Relaxed structures from a DFT study of N on O's site in amorphous In-Ga-Zn oxide (In:Ga:Zn = 4:1:1)

They can include metastable forms and reference structures, such as a clean host or a free molecule. Learned potentials proposed many of the starting structures, and made any amorphous part.

A periodic cell (Ga12In48NO101Zn12, charge +1), relaxed in r2SCAN:
174
Lattice="13.2307 0 0 0 13.2307 0 0 0 13.2307" pbc="T T T"
O 6.131 7.116 0.026
Ga 2.616 9.955 0.125
O 0.814 9.728 0.296
O 6.342 12.326 0.346
In 7.994 0.299 0.386
O 11.294 4.964 0.393
In 7.237 8.896 0.423
O 3.531 2.06 0.567
In 9.167 6.182 0.587
Ga 12.923 8.283 0.796
Ga 10.555 3.273 0.869
In 4.697 5.904 0.994
O 11.529 9.491 1.042
In 12.828 11.306 0.969
In 7.194 3.632 1.143
O 8.708 10.272 1.079
O 1.065 12.872 1.211
N 11.151 6.235 1.265
In 2.086 3.408 1.417
O 11.39 12.835 1.426
Zn 5.097 11.581 1.645
O 3.715 12.938 1.595
O 0.722 5.032 1.726
O 3.382 10.362 1.724
O 9.092 4.012 1.877
In 12.848 1.132 1.98
Ga 4.574 1.25 2.007
O 8.345 7.56 2.015
O 6.175 9.861 2.116
O 6.292 1.98 2.158
O 3.481 4.695 2.206
O 3.651 7.292 2.238
In 9.959 8.964 2.27
O 11.31 2.583 2.385
Zn 1.969 6.379 2.403
O 0.38 7.626 2.41
O 6.262 5.15 2.529
O 8.435 13.144 2.484
Zn 2.216 11.773 2.567
O 1.033 2.353 2.947
In 4.476 8.986 2.977
O 0.323 10.806 3.05
In 7.598 11.159 2.96
In 11.974 6.164 3.23
In 10.371 12.536 3.208
O 5.847 12.627 3.32
O 3.869 2.158 3.415
In 7.414 6.592 3.634
In 4.863 3.977 3.73
O 9.61 10.552 3.661
O 11.275 8.185 3.751
In 10.117 3.496 3.869
O 12.16 0.189 4.002
In 7.146 1.086 3.964
In 0.019 8.994 3.989
O 10.252 5.485 4.297
O 1.961 12.594 4.28
O 5.843 7.917 4.413
In 2.394 1.309 4.496
O 3.815 10.232 4.461
Zn 0.164 3.503 4.58
O 8.563 2.476 4.705
O 0.118 5.486 4.683
In 0.134 11.92 4.936
O 8.555 7.904 4.978
O 6.947 10.841 5.041
O 6 2.73 5.068
In 5.049 11.885 5.142
O 9.623 13 5.117
O 3.969 5.128 5.178
O 1.474 8.007 5.156
O 7.464 5.345 5.288
Zn 4.573 6.844 5.262
O 11.602 2.936 5.396
In 10.32 9.243 5.424
O 12.251 10.154 5.586
O 1.312 2.479 5.701
In 11.235 0.878 5.847
Ga 7.558 3.589 5.852
In 7.074 8.993 5.94
O 6.698 0.161 5.955
O 3.854 0.28 5.951
In 9.307 6.169 6.129
Ga 0.89 6.473 6.071
In 2.84 9.395 6.106
In 8.304 12.107 6.4
O 1.465 10.881 6.64
O 10.707 7.582 6.681
In 5.321 1.618 6.79
O 3.754 7.67 6.797
O 8.897 10.088 6.764
O 12.574 12.774 6.804
O 9.348 4.228 7
Zn 3.654 4.79 7.013
O 4.368 10.858 6.975
O 1.641 5.064 7.118
In 2.753 12.356 7.371
O 3.852 2.936 7.548
In 11.2 3.419 7.532
Zn 12.869 10.793 7.529
O 10.264 1.502 7.602
O 6.916 3.398 7.602
In 1.684 2.803 7.678
O 0.365 7.205 7.736
O 6.332 8.688 7.894
O 8.177 6.285 8.123
O 12.875 2.405 8.231
O 1.968 0.804 8.348
In 11.717 7.727 8.41
O 8.928 12.262 8.448
O 12.086 5.17 8.538
Ga 8.196 4.459 8.597
In 4.635 7.312 8.634
Zn 9.56 10.379 8.622
In 13.012 0.434 8.748
Ga 0.753 5.51 8.745
O 11.525 9.856 8.666
O 5.399 1.014 8.802
O 4.316 5.312 8.801
In 5.066 10.517 8.885
Zn 5.395 3.498 9
Ga 7.568 7.75 9.001
Ga 9.785 0.58 9.11
O 0.344 11.776 9.259
O 3.452 11.938 9.363
Zn 6.949 0.122 9.524
O 1.485 3.794 9.58
O 8.849 8.856 9.609
O 9.708 4.056 9.797
O 4.045 8.922 9.802
In 3.522 0.927 9.871
O 8.372 1.286 10.039
O 6.347 11.605 10.046
O 11.33 0.425 10.121
O 1.715 6.333 10.104
O 7.015 4.12 10.151
Ga 11.187 5.098 10.187
O 6.299 7.175 10.224
O 10.954 6.97 10.272
Zn 2.023 11.116 10.332
O 4.202 2.965 10.549
O 0.854 9.606 10.452
In 12.309 10.697 10.587
In 3.047 4.756 10.693
Ga 9.831 8.255 11.072
O 1.765 0.991 11.198
In 0.56 2.685 11.319
In 8.544 2.967 11.306
O 12.381 4.288 11.285
In 1.481 7.934 11.3
O 10.656 9.813 11.472
In 6.447 5.541 11.633
O 4.474 0.409 11.73
In 4.85 8.11 11.654
O 4.277 6.016 11.792
In 5.319 11.716 11.876
O 3.018 11.36 12.183
O 12.341 11.922 12.243
In 11.247 0.49 12.315
In 5.07 2.342 12.33
O 5.839 9.765 12.343
O 1.771 4.03 12.5
O 8.783 7.766 12.466
O 9.427 12.647 12.477
O 8.205 4.79 12.625
O 0.02 7.216 12.579
O 3.02 8.344 12.609
O 7.154 2.037 12.736
O 9.921 2.213 12.765
Zn 9.923 10.858 12.878
In 2.553 0.152 12.992
In 0.045 5.214 12.981
O 12.721 1.89 13.074
O 5.559 4.206 13.178

A periodic cell (Ga12In48NO101Zn12, charge +1), relaxed in HSE06:
174
Lattice="13.2307 0 0 0 13.2307 0 0 0 13.2307" pbc="T T T"
O 6.128 7.126 0.027
Ga 2.645 9.971 0.119
O 0.847 9.764 0.328
O 6.332 12.322 0.337
In 7.971 0.292 0.395
In 7.239 8.908 0.41
O 11.338 4.888 0.466
O 3.536 2.083 0.56
In 9.171 6.204 0.574
Ga 12.976 8.32 0.812
Ga 10.519 3.239 0.887
In 4.735 5.909 1.025
O 8.722 10.259 1.05
In 12.826 11.317 0.97
O 11.556 9.482 1.051
In 7.183 3.63 1.15
O 1.066 12.868 1.187
N 11.123 6.128 1.273
In 2.102 3.438 1.419
O 11.402 12.822 1.452
O 3.713 12.973 1.608
O 0.765 5.056 1.711
O 3.411 10.38 1.719
Zn 5.101 11.613 1.663
O 9.069 3.937 1.9
In 12.844 1.13 1.958
Ga 4.555 1.293 2.003
O 8.37 7.556 2.02
O 6.199 9.864 2.115
O 6.283 1.977 2.169
O 3.511 4.701 2.208
O 3.672 7.315 2.225
In 9.964 8.988 2.251
O 11.281 2.527 2.389
Zn 1.982 6.411 2.392
O 0.372 7.63 2.425
O 6.271 5.151 2.545
O 8.424 13.135 2.484
Zn 2.205 11.781 2.559
O 1.033 2.347 2.906
In 4.502 9 2.969
In 7.599 11.155 2.976
O 0.329 10.793 3.059
In 11.938 6.177 3.232
In 10.36 12.546 3.208
O 5.867 12.601 3.342
O 3.863 2.177 3.427
In 7.429 6.594 3.638
O 9.601 10.557 3.644
In 4.864 3.987 3.748
O 11.263 8.192 3.739
In 10.105 3.467 3.867
O 12.149 0.168 4.014
In 7.133 1.086 3.968
In 0.007 8.993 3.996
O 10.264 5.447 4.311
O 1.933 12.613 4.271
O 5.866 7.918 4.401
In 2.376 1.315 4.468
O 3.839 10.216 4.47
Zn 0.156 3.516 4.602
O 8.547 2.469 4.713
O 0.082 5.505 4.687
In 0.124 11.914 4.928
O 8.561 7.889 4.989
O 5.992 2.727 5.079
O 6.952 10.832 5.058
O 9.619 12.996 5.116
O 4.016 5.151 5.188
O 1.441 8.023 5.188
In 5.062 11.875 5.157
O 7.491 5.333 5.276
Zn 4.588 6.877 5.281
O 11.599 2.907 5.388
In 10.32 9.227 5.417
O 12.242 10.152 5.574
O 1.368 2.526 5.681
In 11.232 0.857 5.846
O 3.849 0.264 5.939
Ga 7.55 3.585 5.858
In 7.094 8.986 5.935
O 6.694 0.156 5.954
In 9.316 6.147 6.129
Ga 0.854 6.479 6.082
In 2.834 9.407 6.099
In 8.305 12.107 6.391
O 1.475 10.89 6.644
O 10.699 7.572 6.677
O 8.914 10.094 6.742
In 5.295 1.608 6.778
O 3.758 7.705 6.8
O 12.576 12.764 6.8
O 9.368 4.223 7.018
Zn 3.625 4.791 7.004
O 4.364 10.867 6.982
O 1.623 5.073 7.118
In 2.758 12.364 7.368
O 3.85 2.94 7.542
In 11.213 3.4 7.507
Zn 12.868 10.797 7.526
O 10.284 1.491 7.601
O 6.926 3.412 7.611
In 1.689 2.789 7.676
O 0.323 7.18 7.754
O 6.348 8.658 7.869
O 8.188 6.271 8.122
O 12.889 2.379 8.179
O 1.971 0.798 8.354
In 11.69 7.728 8.407
O 8.928 12.263 8.43
O 12.083 5.119 8.542
Ga 8.208 4.455 8.608
In 4.654 7.319 8.62
Zn 9.56 10.371 8.607
In 12.999 0.429 8.735
O 11.532 9.846 8.663
O 5.373 1.004 8.78
O 4.304 5.334 8.786
Ga 0.738 5.489 8.751
In 5.039 10.53 8.889
Zn 5.39 3.524 8.987
Ga 7.57 7.733 8.99
Ga 9.773 0.581 9.102
O 0.316 11.783 9.283
O 3.434 11.941 9.356
Zn 6.928 0.137 9.518
O 1.487 3.783 9.577
O 8.853 8.837 9.589
O 9.691 4.066 9.833
O 4.076 8.915 9.79
In 3.523 0.931 9.877
O 8.364 1.288 10.033
O 6.314 11.615 10.04
O 11.322 0.438 10.107
O 1.683 6.318 10.121
O 7.016 4.123 10.168
Ga 11.19 5.08 10.185
O 6.308 7.168 10.22
O 10.954 6.96 10.258
Zn 2.007 11.142 10.345
O 4.205 2.978 10.546
O 0.855 9.62 10.501
In 12.303 10.678 10.591
In 3.046 4.765 10.682
Ga 9.825 8.245 11.057
O 1.788 1.01 11.217
In 0.576 2.695 11.347
In 8.531 2.963 11.313
O 12.402 4.307 11.29
In 1.478 7.927 11.295
O 10.642 9.802 11.447
In 6.446 5.542 11.639
In 4.859 8.103 11.647
O 4.491 0.423 11.725
O 4.288 6.017 11.769
In 5.32 11.718 11.877
O 3.038 11.384 12.19
In 11.23 0.497 12.287
In 5.07 2.36 12.321
O 5.836 9.761 12.336
O 12.246 11.884 12.258
O 1.766 4.041 12.505
O 8.781 7.765 12.454
O 9.412 12.676 12.495
O 0.048 7.228 12.614
O 3.023 8.374 12.571
O 7.146 2.037 12.75
O 9.924 2.223 12.739
O 8.195 4.799 12.655
Zn 9.939 10.884 12.849
In 2.573 0.167 12.999
O 12.719 1.847 13.045
In 0.043 5.227 12.991
O 5.563 4.213 13.185

A periodic cell (Ga12In48NO101Zn12, net moment 1 μB), relaxed in r2SCAN:
174
Lattice="13.2307 0 0 0 13.2307 0 0 0 13.2307" pbc="T T T"
O 6.065 7.102 0.002
O 11.005 4.708 0.209
Ga 2.564 9.934 0.153
In 8.059 0.279 0.284
O 0.754 9.684 0.265
O 6.342 12.367 0.326
In 7.254 8.79 0.413
Ga 10.977 2.927 0.475
O 3.454 2.104 0.57
In 9.385 6.021 0.637
Ga 12.722 8.3 0.857
In 12.894 11.351 0.94
In 4.601 5.909 0.979
O 11.474 9.764 1.1
O 8.67 10.17 1.113
In 7.157 3.692 1.168
O 1.054 12.959 1.227
In 1.931 3.448 1.406
N 11.199 7.04 1.411
O 11.392 12.841 1.365
Zn 5.109 11.609 1.639
O 3.721 12.966 1.598
O 3.356 10.385 1.726
O 0.454 5.065 1.793
O 8.319 7.494 1.944
Ga 4.528 1.311 1.987
In 12.786 1.089 2.095
O 6.136 9.871 2.068
O 6.241 2.031 2.176
O 8.752 4.535 2.2
O 3.269 4.771 2.21
O 3.62 7.334 2.201
O 11.106 2.47 2.256
In 9.97 8.842 2.276
Zn 1.929 6.38 2.427
O 0.485 7.725 2.417
O 8.426 13.105 2.411
O 6.034 5.172 2.534
Zn 2.235 11.798 2.589
In 7.601 11.106 2.913
O 0.938 2.393 2.966
In 4.484 8.987 2.967
O 0.375 10.853 3.058
In 10.341 12.461 3.133
In 12.112 6.199 3.172
O 5.866 12.616 3.32
O 3.793 2.203 3.396
In 7.479 6.423 3.5
O 9.604 10.502 3.641
In 10.049 3.566 3.692
In 4.779 3.99 3.741
O 11.361 8.234 3.808
In 7.155 1.069 3.919
O 12.104 0.141 3.972
In 0.086 9.04 4.004
O 10.48 5.466 4.306
O 1.937 12.659 4.273
O 5.89 7.871 4.354
O 3.832 10.245 4.458
In 2.389 1.349 4.552
Zn 0.124 3.544 4.601
O 8.592 2.454 4.651
O 0.232 5.517 4.671
O 8.609 7.847 4.894
In 0.136 11.943 4.949
O 5.995 2.727 5.044
O 6.948 10.795 5.019
O 9.567 12.963 5.047
In 5.074 11.888 5.142
O 3.93 5.154 5.193
O 7.541 5.301 5.23
Zn 4.608 6.847 5.219
O 1.505 8.044 5.202
O 11.568 2.915 5.32
In 10.345 9.241 5.408
O 12.273 10.183 5.611
O 1.271 2.507 5.726
In 11.143 0.876 5.776
Ga 7.586 3.556 5.816
O 6.688 0.147 5.949
In 7.116 8.911 5.868
O 3.855 0.298 5.953
In 9.366 6.147 6.064
Ga 0.922 6.497 6.087
In 2.88 9.413 6.12
In 8.28 12.052 6.353
O 1.49 10.909 6.625
O 10.696 7.591 6.688
O 8.903 10.046 6.742
In 5.334 1.639 6.782
O 3.807 7.677 6.777
O 12.533 12.814 6.767
O 9.356 4.224 6.981
Zn 3.642 4.821 7.029
O 4.382 10.886 6.981
O 1.638 5.081 7.152
In 2.767 12.373 7.385
O 3.845 2.954 7.533
In 11.217 3.404 7.451
Zn 12.876 10.795 7.516
O 10.244 1.503 7.566
O 6.918 3.384 7.57
In 1.675 2.823 7.697
O 0.356 7.22 7.743
O 6.378 8.684 7.861
O 8.178 6.28 8.094
O 12.862 2.416 8.285
O 1.957 0.818 8.355
In 11.707 7.744 8.407
O 8.905 12.242 8.396
O 12.066 5.153 8.481
Ga 8.181 4.458 8.573
In 4.691 7.324 8.614
Zn 9.544 10.364 8.604
In 12.983 0.42 8.713
O 11.512 9.868 8.661
O 5.366 1.058 8.812
O 4.304 5.331 8.81
Ga 0.721 5.537 8.759
In 5.092 10.528 8.88
Zn 5.369 3.495 9.011
Ga 7.596 7.745 8.994
Ga 9.741 0.565 9.056
O 0.35 11.764 9.218
O 3.449 11.947 9.376
Zn 6.903 0.149 9.528
O 1.493 3.819 9.583
O 8.863 8.855 9.639
O 9.655 4.038 9.798
O 4.075 8.936 9.771
In 3.485 0.939 9.89
O 8.353 1.271 10.027
O 11.283 0.347 10.059
O 6.971 4.133 10.131
Ga 11.14 5.077 10.119
O 1.657 6.356 10.134
O 6.333 11.634 10.055
O 10.949 6.942 10.231
O 6.31 7.173 10.214
Zn 2.034 11.077 10.334
O 0.866 9.567 10.403
O 4.146 2.977 10.563
In 12.326 10.661 10.568
In 3.03 4.806 10.678
Ga 9.841 8.202 11.096
O 1.709 1.046 11.231
O 12.379 4.314 11.194
In 0.54 2.751 11.273
In 8.474 2.962 11.314
In 1.378 7.919 11.391
O 10.763 9.697 11.535
In 4.827 8.12 11.639
O 4.426 0.406 11.741
In 6.466 5.558 11.665
O 4.252 6.025 11.782
In 5.311 11.702 11.896
In 11.18 0.308 12.227
O 2.979 11.352 12.203
O 12.523 11.96 12.165
In 5.026 2.356 12.345
O 5.869 9.747 12.322
O 9.425 12.412 12.447
O 8.807 7.607 12.454
O 1.593 4.09 12.58
O 13.12 7.226 12.613
O 2.997 8.354 12.592
O 9.759 1.942 12.741
O 7.087 2.02 12.735
O 8.171 4.706 12.655
In 2.545 0.161 12.993
In 12.995 5.234 13.032
Zn 10.013 10.682 13.012
O 12.51 1.966 13.051
O 5.501 4.218 13.191

A periodic cell (Ga12In48NO101Zn12, net moment 1 μB), relaxed in HSE06:
174
Lattice="13.2307 0 0 0 13.2307 0 0 0 13.2307" pbc="T T T"
O 11.014 4.701 0.206
Ga 2.573 9.945 0.151
In 8.042 0.28 0.293
O 0.769 9.7 0.301
O 6.335 12.366 0.324
In 7.257 8.777 0.409
Ga 10.968 2.92 0.468
O 3.46 2.121 0.569
In 9.387 5.999 0.644
Ga 12.738 8.304 0.872
In 12.883 11.351 0.935
In 4.634 5.907 1.005
O 11.482 9.75 1.097
O 8.671 10.143 1.103
In 7.157 3.679 1.154
O 1.046 12.952 1.208
In 1.93 3.469 1.433
N 11.208 7.026 1.414
O 11.398 12.824 1.395
O 3.718 12.995 1.616
O 3.369 10.403 1.723
Zn 5.11 11.636 1.658
O 0.458 5.088 1.819
Ga 4.515 1.347 1.984
O 8.331 7.47 1.955
In 12.778 1.077 2.097
O 8.782 4.461 2.139
O 6.149 9.869 2.073
O 6.239 2.027 2.178
O 11.121 2.467 2.246
O 3.285 4.783 2.206
O 3.646 7.347 2.198
In 9.972 8.84 2.258
Zn 1.94 6.405 2.411
O 0.483 7.736 2.437
O 8.419 13.091 2.413
O 6.054 5.168 2.547
Zn 2.216 11.809 2.583
O 0.938 2.377 2.945
In 7.605 11.094 2.919
In 4.491 9.006 2.956
O 0.372 10.848 3.074
In 10.332 12.457 3.139
In 12.119 6.199 3.176
O 5.884 12.594 3.341
O 3.792 2.227 3.404
In 7.445 6.468 3.522
O 9.596 10.498 3.625
In 10.038 3.548 3.665
In 4.791 3.999 3.751
O 11.35 8.237 3.797
In 7.146 1.064 3.916
O 12.093 0.133 3.977
In 0.068 9.043 4.012
O 10.495 5.432 4.284
O 1.907 12.68 4.27
O 5.894 7.881 4.358
In 2.383 1.355 4.53
O 3.854 10.233 4.472
O 8.584 2.447 4.631
Zn 0.121 3.553 4.631
O 0.202 5.532 4.704
O 8.604 7.838 4.908
In 0.124 11.942 4.944
O 5.996 2.72 5.048
O 6.957 10.789 5.034
O 9.576 12.954 5.052
O 3.986 5.172 5.197
O 7.583 5.281 5.196
Zn 4.593 6.89 5.244
O 1.469 8.068 5.239
In 5.09 11.878 5.155
O 11.572 2.891 5.321
In 10.345 9.229 5.399
O 12.262 10.188 5.605
O 1.345 2.562 5.713
In 11.143 0.865 5.777
Ga 7.591 3.546 5.807
O 6.689 0.141 5.947
O 3.855 0.285 5.94
In 7.133 8.914 5.873
In 9.387 6.123 6.037
Ga 0.894 6.511 6.112
In 2.866 9.434 6.115
In 8.287 12.053 6.347
O 1.495 10.927 6.633
O 10.689 7.578 6.676
O 8.921 10.053 6.725
In 5.319 1.628 6.765
O 3.796 7.719 6.787
O 12.536 12.813 6.763
O 9.38 4.221 6.98
Zn 3.624 4.811 7.013
O 4.378 10.899 6.992
O 1.634 5.098 7.166
In 11.227 3.389 7.435
In 2.767 12.389 7.38
O 3.851 2.954 7.531
Zn 12.868 10.802 7.516
O 10.259 1.495 7.564
O 6.942 3.382 7.561
In 1.682 2.813 7.701
O 0.309 7.201 7.768
O 6.396 8.645 7.837
O 8.194 6.263 8.087
O 12.878 2.395 8.231
O 1.961 0.817 8.366
In 11.668 7.739 8.405
O 8.904 12.242 8.382
O 12.065 5.109 8.491
Ga 8.198 4.452 8.569
In 4.717 7.339 8.595
Zn 9.54 10.353 8.595
In 12.967 0.419 8.706
O 11.514 9.854 8.662
O 5.348 1.06 8.794
O 4.319 5.354 8.778
Ga 0.703 5.523 8.768
In 5.047 10.553 8.895
Ga 9.728 0.567 9.049
Zn 5.389 3.478 8.992
Ga 7.605 7.72 8.982
O 0.313 11.771 9.239
O 3.419 11.954 9.37
Zn 6.882 0.16 9.528
O 1.502 3.811 9.59
O 8.868 8.83 9.626
O 9.647 4.038 9.816
O 4.108 8.928 9.763
In 3.483 0.942 9.901
O 8.343 1.271 10.023
O 11.271 0.373 10.05
O 6.972 4.129 10.127
Ga 11.144 5.058 10.126
O 1.649 6.346 10.136
O 6.293 11.646 10.057
O 10.944 6.928 10.223
O 6.322 7.167 10.21
Zn 2.005 11.111 10.354
O 0.865 9.579 10.453
O 4.153 2.984 10.558
In 3.075 4.832 10.592
In 12.316 10.637 10.575
Ga 9.833 8.185 11.095
O 12.401 4.325 11.2
O 1.727 1.064 11.256
In 0.564 2.768 11.312
In 8.461 2.961 11.314
In 1.386 7.908 11.386
O 10.739 9.692 11.517
In 4.838 8.115 11.635
O 4.435 0.416 11.739
In 6.462 5.553 11.657
O 4.265 6.023 11.746
In 5.312 11.699 11.908
In 11.161 0.317 12.206
O 2.989 11.373 12.215
O 12.454 11.935 12.171
In 5.015 2.372 12.341
O 5.873 9.741 12.322
O 8.821 7.596 12.469
O 9.417 12.432 12.474
O 1.554 4.076 12.643
O 8.157 4.711 12.642
O 13.165 7.223 12.644
O 3.003 8.381 12.559
O 7.071 2.018 12.738
O 9.741 1.951 12.735
In 2.56 0.174 13.007
O 12.479 1.941 13.026
Zn 10.008 10.687 13
In 12.992 5.238 13.054
O 5.503 4.224 13.197
O 6.058 7.101 13.228

A periodic cell (Ga12In48NO101Zn12, charge -1), relaxed in r2SCAN:
174
Lattice="13.2307 0 0 0 13.2307 0 0 0 13.2307" pbc="T T T"
O 10.95 4.578 0.107
Ga 2.546 9.915 0.144
O 0.739 9.666 0.228
In 8.066 0.275 0.282
O 6.34 12.376 0.34
In 7.273 8.745 0.397
Ga 10.949 2.841 0.486
O 3.471 2.045 0.63
In 9.459 6.017 0.618
Ga 12.66 8.265 0.825
In 12.915 11.342 0.934
In 4.59 5.907 0.991
O 11.488 9.81 1.105
O 8.698 10.091 1.122
In 7.158 3.715 1.173
O 1.045 12.96 1.226
In 1.958 3.417 1.398
N 11.155 7.069 1.385
O 11.392 12.838 1.371
O 3.699 12.888 1.534
Zn 5.113 11.571 1.634
O 3.334 10.332 1.726
O 0.448 5.025 1.807
O 8.265 7.469 1.923
Ga 4.621 1.127 2.133
In 12.792 1.075 2.103
O 6.121 9.898 2.075
O 6.273 2.066 2.186
O 8.759 4.542 2.22
O 3.263 4.761 2.216
O 3.604 7.314 2.222
O 11.086 2.431 2.275
In 10.053 8.717 2.287
Zn 1.892 6.364 2.419
O 0.475 7.732 2.388
O 8.387 13.026 2.445
O 6.026 5.171 2.538
Zn 2.247 11.784 2.583
In 7.708 10.991 2.855
O 0.935 2.386 2.969
In 4.473 8.972 2.968
In 12.051 6.255 3.148
O 0.403 10.854 3.069
In 10.365 12.436 3.141
O 5.623 12.9 3.303
O 3.791 2.175 3.389
In 7.5 6.4 3.488
O 9.676 10.459 3.629
In 10.055 3.58 3.699
In 4.773 3.964 3.716
In 7.172 1.093 3.925
O 11.426 8.228 3.949
O 12.131 0.126 3.978
In 0.118 9.036 4.001
O 10.456 5.478 4.341
O 1.969 12.66 4.273
O 5.879 7.89 4.35
O 3.845 10.267 4.447
In 2.374 1.363 4.553
Zn 0.132 3.58 4.571
O 0.211 5.548 4.644
O 8.6 2.467 4.672
O 8.599 7.869 4.882
O 6.941 10.86 4.903
In 0.171 11.939 4.962
O 9.605 12.969 5.045
O 5.997 2.74 5.055
In 5.05 11.943 5.104
O 3.945 5.136 5.186
O 7.517 5.318 5.246
Zn 4.627 6.825 5.213
O 1.541 8.051 5.2
O 11.58 2.926 5.312
In 10.365 9.266 5.434
O 1.273 2.547 5.716
O 12.297 10.219 5.652
In 11.183 0.884 5.777
Ga 7.583 3.571 5.827
In 7.102 8.966 5.82
O 6.688 0.156 5.939
O 3.845 0.328 5.977
In 9.336 6.173 6.08
Ga 0.919 6.504 6.065
In 2.915 9.422 6.117
In 8.285 12.094 6.338
O 1.525 10.91 6.641
O 8.867 10.091 6.711
In 5.335 1.658 6.788
O 10.589 7.646 6.776
O 3.837 7.682 6.769
O 12.579 12.846 6.775
O 9.351 4.239 6.994
Zn 3.644 4.817 7.022
O 4.425 10.911 6.962
O 1.639 5.093 7.135
In 11.219 3.417 7.438
In 2.786 12.382 7.398
O 10.24 1.515 7.549
O 3.839 2.956 7.549
Zn 12.896 10.805 7.53
O 6.921 3.377 7.581
In 1.671 2.824 7.694
O 0.335 7.221 7.715
O 6.388 8.714 7.836
O 8.15 6.277 8.101
O 12.858 2.415 8.27
O 1.96 0.823 8.369
In 11.71 7.752 8.422
O 8.918 12.257 8.382
O 12.064 5.156 8.475
Ga 8.182 4.458 8.589
In 4.691 7.323 8.616
Zn 9.542 10.375 8.581
In 12.999 0.424 8.738
Ga 0.723 5.539 8.745
O 11.508 9.88 8.668
O 5.369 1.061 8.813
O 4.322 5.326 8.794
In 5.121 10.536 8.866
Ga 9.744 0.583 9.044
Zn 5.37 3.502 9.033
Ga 7.593 7.764 8.975
O 0.355 11.76 9.23
O 3.463 11.943 9.375
Zn 6.899 0.164 9.549
O 1.495 3.821 9.575
O 8.858 8.876 9.623
O 9.658 4.033 9.818
O 4.089 8.954 9.756
In 3.489 0.953 9.901
O 8.358 1.279 10.03
O 11.278 0.367 10.056
O 6.977 4.143 10.138
Ga 11.146 5.075 10.125
O 1.714 6.379 10.065
O 6.343 11.642 10.065
O 10.931 6.938 10.225
O 6.311 7.191 10.202
Zn 2.052 11.053 10.329
O 0.884 9.537 10.369
O 4.156 2.975 10.591
In 12.345 10.623 10.579
In 3.028 4.8 10.677
Ga 9.82 8.2 11.084
O 1.707 1.058 11.235
O 12.443 4.377 11.168
In 0.538 2.768 11.295
In 8.462 2.962 11.337
In 1.392 7.893 11.379
O 10.781 9.66 11.548
In 4.83 8.131 11.63
O 4.429 0.399 11.735
In 6.47 5.571 11.671
O 4.258 6.03 11.747
In 5.307 11.7 11.904
In 11.167 0.264 12.217
O 2.976 11.336 12.194
O 12.533 11.946 12.152
O 5.879 9.75 12.332
In 4.996 2.347 12.411
O 8.75 7.572 12.396
O 9.422 12.355 12.471
O 1.589 4.092 12.593
O 13.15 7.203 12.589
O 3.005 8.343 12.581
O 7.066 2.011 12.729
O 8.164 4.704 12.67
O 9.707 1.859 12.771
In 2.547 0.166 12.995
O 12.484 1.92 13.027
In 12.915 5.24 13.09
Zn 10.06 10.644 13.055
O 5.493 4.233 13.193
O 6.028 7.106 13.226
